Relaxed surfaces of BiSb3S6 (P21/m)

Miller indices refer to the conventional cell with roughly a = 11.6 Å, b = 3.9 Å, c = 11.9 Å, beta = 104.0°. A slab's termination, or an adsorbate's site, needn't be the most stable one. Unless it was free, the lattice is the bulk crystal's, which may come from another functional.

A (10-2) slab (6 Bi, 36 S and 18 Sb atoms), relaxed in r2SCAN+rVV10 with the first 24 atoms held:
60
Lattice="3.8176 0 0 0 23.1219 0 0 0 33.4038" pbc="T T F"
Sb 2.863 2.369 13.549
Sb 2.863 18.302 13.9
Sb 0.954 22.064 14.196
Sb 0.954 14.876 14.547
S 0.954 7.667 15.095
S 0.954 11.592 15.086
S 0.954 3.753 15.225
S 0.954 19.208 15.274
Sb 2.863 9.952 15.411
S 2.863 0.881 15.463
S 2.863 16.354 15.559
Bi 2.863 5.611 15.909
Bi 0.954 1.968 17.494
S 0.954 14.346 17.845
S 0.954 6.698 17.941
Sb 0.954 20.749 17.993
S 2.863 11.492 18.13
S 2.863 3.826 18.179
S 2.863 19.109 18.318
S 2.863 23.033 18.309
Sb 2.863 15.825 18.857
Sb 2.863 8.636 19.208
Sb 0.954 12.398 19.504
Sb 0.954 5.21 19.854
S 0.954 10.55 7.053
S 2.863 7.5 7.165
S 2.863 15.44 7.334
Sb 0.954 17.08 7.362
Sb 2.863 12.006 8.187
Sb 0.954 8.456 8.457
S 0.954 17.44 9.703
S 0.954 13.486 9.778
S 2.863 10.516 10.082
Bi 2.863 15.396 10.608
Bi 0.954 11.651 12.023
S 0.954 0.896 12.508
S 0.954 16.368 12.583
Sb 0.954 7.353 12.655
S 2.863 13.521 12.79
S 2.863 21.127 12.793
S 2.863 5.668 12.909
S 2.863 9.582 12.976
S 0.954 21.118 20.428
S 0.954 1.91 20.495
S 0.954 9.574 20.611
S 0.954 17.18 20.614
Sb 2.863 0.225 20.749
S 2.863 14.333 20.821
S 2.863 6.683 20.896
Bi 2.863 19.05 21.381
Bi 0.954 15.305 22.795
S 0.954 20.184 23.322
S 2.863 17.214 23.626
S 2.863 13.26 23.701
Sb 2.863 22.244 24.947
Sb 0.954 18.695 25.217
Sb 2.863 13.62 26.042
S 0.954 15.26 26.07
S 0.954 0.078 26.239
S 2.863 20.151 26.35
